Relaxed surfaces of Mg6FeRh3B20 (Pm)

Miller indices refer to the conventional cell with roughly a = 11.2 Å, b = 3.4 Å, c = 7.4 Å, beta = 77.8°. A slab's termination, or an adsorbate's site, needn't be the most stable one. Unless it was free, the lattice is the bulk crystal's, which may come from another functional.

A (411) slab (100 B, 5 Fe, 30 Mg and 15 Rh atoms, net moment 12.7 μB), relaxed in r2SCAN with the first 50 atoms held:
150
Lattice="8.1826 0 0 -0.3499 15.9367 0 0 0 24.1503" pbc="T T F"
Mg 3.191 4.515 10.173
Fe 5.885 8.085 10.233
B 3.366 1.955 10.349
B 0.705 3.639 10.33
B 4.617 11.598 10.317
B 5.482 5.916 10.431
B 7.294 9.917 10.35
B 1.228 13.857 10.41
B 4.014 6.919 10.495
B -0.274 14.873 10.466
B 5.961 1.432 11.522
B 1.688 9.377 11.494
B 4.456 2.442 11.57
B 6.609 6.357 11.627
B 0.211 10.387 11.559
B 4.984 12.656 11.648
B 2.324 14.344 11.634
B 1.091 4.683 11.659
Rh 7.961 8.197 11.716
Rh 4.124 0.243 11.782
Mg 6.78 3.807 11.81
Mg 2.507 11.782 11.813
B 0.392 0.15 11.924
B 4.304 8.1 11.903
Mg 2.138 7.032 12.072
Mg 6.049 14.998 12.066
B -0.036 5.952 12.223
B 3.867 13.91 12.204
Mg 1.766 2.289 12.335
Mg 5.637 10.26 12.309
Fe 4.46 5.859 12.394
Rh 0.154 13.817 12.357
B 7.463 1.413 12.492
B 5.869 7.69 12.512
B 3.192 9.372 12.479
B 1.591 15.665 12.511
B 4.057 3.69 12.592
B -0.197 11.631 12.572
B 6.484 12.647 12.628
B 2.589 4.693 12.657
B 3.031 0.216 13.732
B 0.264 7.151 13.656
B 6.969 8.161 13.721
B 4.187 15.143 13.684
B 7.848 2.457 13.821
B 5.184 4.131 13.789
B 3.559 10.43 13.81
B 0.899 12.118 13.796
Rh 6.536 5.971 13.878
Rh 2.349 13.953 13.944
B 5.516 2.851 7.314
B 1.225 10.773 7.339
B 0.603 5.932 7.408
B 7.425 6.79 7.437
B 4.498 13.907 7.37
B 3.149 14.785 7.374
B 7.011 2.292 7.473
Rh 2.662 12.702 7.525
Mg 5.569 0.284 7.583
B 0.119 1.413 7.551
Mg 1.131 3.611 7.565
Rh 6.984 4.692 7.554
Mg 1.315 8.251 7.59
B 4.023 9.391 7.644
B 2.752 10.333 7.73
Mg 5.006 11.6 7.662
B 4.803 4.244 7.845
B 3.26 4.72 7.761
B 7.121 12.623 7.831
B 0.471 12.121 7.919
Mg 0.587 14.621 8.033
B 2.983 0.246 8.093
Rh 3.427 2.535 8.076
B 2.179 5.926 8.109
Mg 4.839 6.676 8.055
B 6.879 8.186 8.15
Fe 7.356 10.431 8.077
B 6.059 13.863 8.108
B 1.566 1.231 8.237
B 5.491 9.184 8.267
B 1.545 12.614 9.343
B 4.104 0.643 9.443
B 7.406 3.728 9.435
B 5.827 4.68 9.355
B -0.162 8.598 9.44
B 3.118 11.631 9.36
B 2.555 6.976 9.499
B 6.443 14.929 9.501
Rh 5.631 2.537 9.638
Rh 1.243 10.47 9.594
B 1.817 2.419 9.733
B 5.754 10.371 9.738
Mg 3.952 14.014 9.749
Mg 0.095 6.036 9.767
Mg 7.835 1.306 9.926
B 5.639 0.209 10.039
Mg 3.565 9.293 9.984
B 1.381 8.187 10.062
Rh 1.944 0.141 10.175
Mg 7.1 12.454 10.254
Mg 5.295 1.632 13.889
Mg 1.056 9.606 13.884
B 2.877 5.849 14.046
Mg 0.698 4.758 14.147
B 6.822 13.865 14.083
Mg 4.623 12.784 14.218
Mg 4.14 8.015 14.344
Mg 0.329 0.078 14.364
B 6.713 3.677 14.356
B 2.451 11.664 14.403
Rh 6.806 11.506 14.496
Fe 3.003 3.645 14.556
B 1.714 7.08 14.628
B 5.67 15.085 14.646
B 4.446 5.46 14.696
B 5.023 10.364 14.718
B 0.176 13.434 14.695
B 2.646 1.473 14.766
B 1.172 2.444 14.759
B 6.65 9.391 14.793
B 6.956 4.885 15.878
B 2.686 12.859 15.905
B 6.427 0.201 16.039
Rh 5.053 3.576 16.002
B 5.564 5.848 16.021
B 2.068 8.153 15.986
B 1.285 13.879 16.007
Mg 7.615 7.373 16.087
Rh 0.833 11.544 16.056
Mg 3.367 15.328 16.098
B 3.745 1.82 16.257
B 1.459 3.668 16.338
B 1.004 9.369 16.339
B 7.644 9.837 16.349
B 5.29 1.367 16.367
Fe 1.61 1.396 16.548
Mg 7.409 2.494 16.48
B 0.246 4.677 16.494
Mg 2.861 5.82 16.488
Rh 5.457 9.342 16.543
Mg 6.927 13.824 16.541
Mg 3.133 10.465 16.571
B 5.425 11.785 16.644
B 4.134 12.664 16.582
B 8.031 0.259 16.715
B 2.994 3.218 16.672
B 4.978 7.246 16.681
B 3.642 8.131 16.704
B 0.863 15.339 16.717
B 6.915 11.229 16.82

A (410) slab (100 B, 5 Fe, 30 Mg and 15 Rh atoms, net moment 13.6 μB), relaxed in r2SCAN with the first 53 atoms held:
150
Lattice="7.4361 0 0 2.3473 17.6017 0 0 0 24.1261" pbc="T T F"
Mg 7.46 8.119 10.183
Mg 8.627 16.924 10.188
B 1.56 6.05 10.345
Rh 7.192 12.655 10.349
B 2.728 14.841 10.332
B 5.295 1.692 10.396
Rh 6.105 3.89 10.394
B 5.687 6.085 10.388
B 6.489 10.481 10.382
B 6.885 14.871 10.369
B 6.993 1.759 10.479
B 8.18 10.572 10.495
B 2.784 2.588 11.499
B 3.953 11.372 11.478
Rh 3.69 0.462 11.59
B 4.487 2.669 11.598
B 1.984 7.11 11.649
B 5.249 7.096 11.632
Fe 4.908 9.285 11.617
B 5.674 11.467 11.596
B 3.132 15.908 11.645
B 6.435 15.876 11.606
Mg 3.511 5.039 11.808
Mg 4.635 13.83 11.795
B 8.51 11.748 11.941
B 7.344 2.97 11.969
Mg 1.173 0.849 12.067
Mg 2.353 9.654 12.072
B 3.633 7.566 12.209
B 4.783 16.348 12.186
Mg 7.46 5.469 12.337
Mg 8.627 14.274 12.342
Rh 6.105 1.24 12.548
B 1.56 3.401 12.499
B 5.687 3.436 12.542
B 6.489 7.831 12.536
Rh 7.192 10.005 12.503
B 2.728 12.191 12.486
B 6.885 12.221 12.523
B 8.18 7.923 12.648
B 7.642 16.644 12.55
B 9.34 16.711 12.633
B 3.953 8.722 13.632
B 5.674 8.818 13.749
Rh 6.037 15.414 13.744
B 5.131 17.541 13.653
B 4.487 0.019 13.752
B 5.249 4.447 13.786
B 1.984 4.461 13.803
Fe 4.908 6.635 13.771
B 6.435 13.226 13.759
B 3.132 13.259 13.799
Mg 4.635 11.18 13.949
B 4.108 3.743 7.254
B 2.52 3.82 7.288
B 4.464 7.879 7.399
B 2.839 7.952 7.402
B 4.006 16.65 7.405
B 5.633 16.675 7.363
Rh 3.615 5.881 7.51
B 5.198 12.561 7.543
Fe 4.871 14.764 7.532
Mg 2.41 1.392 7.599
B 0.968 3.879 7.551
Mg 1.135 6.314 7.562
Mg 3.531 10.269 7.662
B 2.066 12.634 7.656
B 3.626 12.867 7.743
Mg 2.304 15.07 7.658
B 7.334 8.413 7.8
B 8.5 17.203 7.784
B 4.558 0.016 8.004
Mg 6.179 1.999 8.128
B 5.391 4.347 8.054
B 1.54 8.806 8.082
B 5.742 8.803 8.067
Mg 7.415 10.81 8.127
B 6.558 13.202 8.086
B 2.709 17.573 8.096
Rh 6.146 6.671 8.229
Rh 7.252 15.474 8.247
B 7.082 4.476 8.285
B 8.191 13.278 8.328
B 4.075 0.993 9.371
Rh 3.628 3.232 9.419
B 4.544 5.265 9.426
B 5.235 9.777 9.421
Fe 4.891 11.918 9.45
B 3.97 14.077 9.359
B 5.686 14.096 9.416
B 0.787 1.012 9.484
B 2.852 5.369 9.478
B 1.98 9.837 9.495
B 7.396 5.607 9.751
Mg 3.555 7.688 9.773
B 8.53 14.428 9.809
Mg 4.665 16.496 9.761
B 2.449 1.408 10.02
Mg 1.184 3.529 9.979
Mg 2.371 12.348 10.007
B 3.63 10.221 10.066
Mg 3.504 2.421 13.846
B 7.332 0.303 14.128
B 8.506 9.095 14.106
Mg 2.331 6.957 14.172
Mg 3.506 15.778 14.158
Mg 7.422 2.83 14.379
B 3.632 4.883 14.356
Mg 8.582 11.627 14.38
B 4.73 13.711 14.393
B 1.553 0.696 14.644
B 8.114 5.162 14.643
B 6.447 5.239 14.688
Rh 7.237 7.309 14.658
B 2.731 9.474 14.655
B 6.89 9.536 14.748
B 9.274 13.946 14.662
B 7.589 14.05 14.722
Rh 8.504 16.097 14.746
B 5.698 0.753 14.757
B 3.921 6.026 15.844
Fe 4.886 3.917 15.913
Rh 5.986 12.642 15.897
B 5.046 14.844 15.851
B 1.998 1.761 16.007
Mg 4.766 8.517 16.018
Mg 5.955 17.375 15.996
B 5.201 1.834 16.067
B 5.609 6.216 16.077
B 3.148 10.51 16.067
B 6.39 10.523 16.097
B 6.736 14.982 16.089
B 3.62 2.216 16.258
B 4.795 10.915 16.35
Mg 7.378 0.329 16.539
Mg 2.356 4.245 16.481
Mg 8.537 9.092 16.543
Rh 7.275 4.668 16.615
B 2.599 6.638 16.574
Mg 3.561 13.013 16.591
Rh 8.512 13.453 16.643
B 3.721 15.445 16.588
B 0.69 2.613 16.736
B 6.518 2.655 16.73
B 1.856 11.388 16.746
B 1.034 6.678 16.77
B 7.664 11.466 16.76
B 6.881 6.833 16.886
B 2.173 15.511 16.872
B 8.018 15.585 16.897

A (21-2) slab (100 B, 5 Fe, 30 Mg and 15 Rh atoms, net moment 13 μB), relaxed in r2SCAN with the first 53 atoms held:
150
Lattice="10.0962 0 0 -2.8904 12.9253 0 0 0 24.0829" pbc="T T F"
B 9.888 0.051 10.171
B 6.912 3.716 10.202
B 8.425 6.479 10.172
B 5.471 10.194 10.196
Rh 3.569 2.158 10.254
B 1.295 2.463 10.34
Rh 2.187 8.699 10.275
B -0.159 8.924 10.331
B 5.451 0.824 10.363
B 2.187 3.909 10.432
B 3.995 7.265 10.365
B 0.724 10.384 10.406
B -0.454 6.409 11.515
B -1.908 12.897 11.491
B 1.895 1.401 11.615
B 7.814 3.024 11.578
B 0.435 7.873 11.593
B 6.372 9.512 11.567
B 6.364 0.147 11.743
Fe 9.672 1.673 11.672
B 4.9 6.597 11.73
Rh 8.195 8.091 11.664
B 1.944 10.323 11.746
B 3.384 3.827 11.761
Mg 2.316 6.148 11.934
Mg 0.875 12.607 11.941
Mg 5.481 2.579 12.047
Mg 4.031 9.034 12.047
Mg 7.162 5.447 12.135
Mg 5.753 11.941 12.156
B 7.579 1.339 12.331
B 6.116 7.767 12.333
Rh 1.259 3.445 12.415
B 4.603 5.004 12.362
Rh -0.122 9.987 12.436
B 3.161 11.482 12.357
B 3.141 2.112 12.523
B 9.082 3.75 12.501
B 1.686 8.552 12.525
B 7.627 10.212 12.491
B -0.123 5.196 12.592
B -1.586 11.671 12.566
B 8.769 1.259 13.651
B 5.504 4.311 13.739
B 7.333 7.697 13.676
B 4.063 10.8 13.727
B -0.414 2.689 13.775
Fe 7.363 2.961 13.832
B -1.875 9.161 13.753
Rh 5.885 9.378 13.824
B 4.055 1.435 13.903
B 2.591 7.885 13.891
B -0.365 11.611 13.907
B 4.996 5.491 7.309
B 3.509 11.948 7.316
B 4.275 3.994 7.405
B 1.11 6.684 7.389
B 2.683 10.536 7.426
B 2.474 0.276 7.499
Rh 2.872 5.459 7.477
Fe 1.418 12.04 7.521
B 8.092 1.187 7.595
B -0.362 3.84 7.579
Mg -1.409 6.365 7.637
B 6.684 7.659 7.569
B -1.754 10.309 7.604
B 0.629 5.134 7.707
Mg 5.533 10.009 7.741
Mg -2.862 12.834 7.656
Mg 6.971 3.525 7.768
B -0.749 11.595 7.847
B 9.281 2.344 7.914
Mg 1.94 2.921 7.906
B 7.863 8.804 7.87
B 3.723 1.217 8.037
B 2.248 7.695 8.009
Mg 0.526 9.402 7.978
Rh 6.061 0.919 8.121
B 6.407 6.015 8.07
Rh 4.673 7.454 8.058
B 4.953 12.464 8.052
B 4.616 2.635 8.207
B 3.103 9.14 8.18
B 4.207 0.145 9.436
B 0.057 1.692 9.427
B 1.916 5.141 9.39
B 2.745 6.651 9.391
B -1.383 8.186 9.398
B 0.432 11.617 9.358
Fe 1.916 0.355 9.492
B 7.228 5.299 9.541
Rh 0.432 6.732 9.513
B 5.804 11.767 9.538
B 5.712 2.56 9.633
B 4.261 9.049 9.595
Mg 4.642 4.896 9.835
Mg 3.2 11.343 9.847
Mg 7.793 1.249 9.971
Mg 6.328 7.706 9.959
Mg -0.601 4.194 10.081
Mg -1.989 10.71 10.125
Mg 1.412 0.929 14.001
B 1.058 5.116 13.954
Mg -0.029 7.384 13.974
Mg 3.18 3.9 14.122
Mg 1.728 10.365 14.127
Mg 6.32 0.264 14.248
Mg 4.871 6.716 14.253
B 5.248 2.631 14.48
B 3.799 9.035 14.483
Rh 9.017 4.786 14.556
B 2.256 6.297 14.552
Rh -2.466 11.349 14.587
B 0.827 12.793 14.552
B 8.998 0.003 14.673
B 0.801 3.433 14.699
B 6.779 4.951 14.682
B 7.623 6.464 14.721
B -0.66 9.894 14.703
B 5.322 11.429 14.683
B 6.33 2.542 15.922
B 4.901 8.986 15.931
Fe 4.951 4.244 15.969
B 3.165 5.536 15.959
Rh 3.381 10.661 16.005
B 1.638 12.077 16.027
B 1.731 2.791 16.148
B 7.288 3.927 16.107
Mg 7.517 8.659 16.145
B 5.812 10.396 16.079
Mg 8.987 2.217 16.18
B 0.207 9.263 16.203
Mg 4.018 1.62 16.322
B -1.209 6.44 16.322
Mg 2.561 8.06 16.344
B 0.245 0.017 16.407
B 2.973 3.907 16.444
B 1.22 1.313 16.505
Mg 0.86 5.151 16.457
B -0.238 7.755 16.482
B 1.392 10.418 16.521
Mg -0.627 11.685 16.464
Rh 6.617 6.1 16.573
Rh 5.193 12.622 16.628
B 6.67 1.168 16.703
B 8.448 4.897 16.747
B 5.21 7.605 16.733
B 6.951 11.399 16.709
B 4.509 6.13 16.757
B 3.061 12.59 16.782

A (011) slab (80 B, 4 Fe, 24 Mg and 12 Rh atoms, net moment 11.2 μB), relaxed in r2SCAN with the first 44 atoms held:
120
Lattice="8.1826 0 0 2.1332 11.1459 0 0 0 26.6942" pbc="T T F"
Fe 7.66 0.058 11.131
Rh 8.686 5.595 11.116
B 4.967 2.612 11.551
B 5.334 4.313 11.57
B 6.038 8.201 11.551
B 6.423 9.891 11.58
Rh 1.553 1.279 11.981
Rh 2.699 6.912 12.012
B 6.079 1.363 12.174
B 6.834 5.067 12.195
B 7.15 6.964 12.173
B 7.922 10.671 12.202
Mg 2.857 3.89 12.352
Mg 3.93 9.456 12.355
B 7.643 1.577 12.876
B 8.335 4.383 12.947
B 8.698 7.153 12.87
B 9.39 9.989 12.939
Mg 3.913 0.821 13.109
Mg 4.974 6.387 13.107
B 0.561 2.812 13.274
B 1.249 5.64 13.342
B 9.788 8.408 13.262
B 0.201 0.049 13.352
Mg 5.987 3.314 13.845
Mg 7.099 8.905 13.864
B 1.739 0.256 14.043
B 2.038 2.124 14.016
B 2.792 5.808 14.039
B 3.112 7.733 14.016
Fe 6.235 0.331 14.223
Rh 7.261 5.867 14.207
B 3.542 2.885 14.642
B 4.613 8.474 14.642
B 3.909 4.585 14.661
B 4.999 10.164 14.671
Rh 8.311 1.552 15.072
Rh 9.456 7.185 15.103
B 4.654 1.635 15.265
B 5.409 5.34 15.286
B 5.725 7.236 15.264
B 6.497 10.944 15.293
Mg 1.432 4.162 15.443
Mg 2.505 9.729 15.446
B 4.849 10.837 7.411
B 7.969 6.758 7.721
B 6.473 10.92 7.74
B 7.317 5.223 7.767
B 4.89 1.348 7.905
B 5.581 5.261 7.932
B 6.247 6.853 7.857
Mg 8.697 2.904 8.007
B 6.393 3.853 7.962
B 7.304 8.183 8.023
Mg 9.77 8.328 7.98
Fe 2.975 11.032 8.15
B 6.281 2.193 8.252
Rh 1.231 5.51 8.444
B 7.697 9.785 8.364
Rh 2.922 1.133 8.901
Rh 4.202 6.559 8.911
B 7.406 1.073 9.032
Mg 4.193 3.627 9.143
B 9.232 10.443 9.058
Mg 5.305 9.135 9.172
B 0.809 1.329 9.803
B 2.063 6.859 9.793
B 2.541 9.744 9.83
B 1.548 4.12 10.05
Mg 5.273 0.49 10.052
Mg 6.45 6.076 10.081
B 3.015 8.167 10.122
B 1.927 2.568 10.235
B 2.663 5.359 10.216
B 3.695 10.933 10.277
B 3.455 1.886 10.935
Mg 7.443 3.044 10.893
B 4.202 5.496 10.923
B 4.513 7.515 10.891
Mg 8.562 8.639 10.893
B 5.251 11.124 10.929
B 6.226 1.851 15.944
B 6.921 4.646 16.033
B 7.277 7.428 15.971
B 7.999 10.262 16.015
Mg 2.485 1.089 16.213
Mg 3.568 6.689 16.218
B 7.336 3.064 16.384
B 8.018 5.92 16.417
B 8.429 8.679 16.362
B 6.996 0.339 16.46
Mg 4.489 3.629 16.811
Mg 5.644 9.187 17.009
Fe 4.861 0.646 17.14
B 1.376 6.108 17.149
B 1.743 7.996 17.15
B 0.346 0.517 17.213
B 0.62 2.364 17.156
Rh 5.854 6.072 17.306
B 2.108 3.186 17.817
B 2.42 4.886 17.833
B 3.259 8.739 17.944
B 3.612 10.464 17.947
Rh 6.829 1.864 18.205
Rh 8.027 7.509 18.234
Mg 7.974 4.47 18.337
B 3.354 2.011 18.385
B 3.942 5.589 18.413
Mg 9.112 9.995 18.361
B 3.125 0.252 18.461
B 4.365 7.334 18.568
B 4.969 2.739 18.992
B 6.683 10.569 19.009
B 5.103 4.433 19.09
B 4.643 1.086 19.168
Mg 1.161 1.425 19.231
B 5.999 7.532 19.191
B 6.926 8.953 19.178
Mg 2.149 6.941 19.262
B 5.258 6.047 19.461
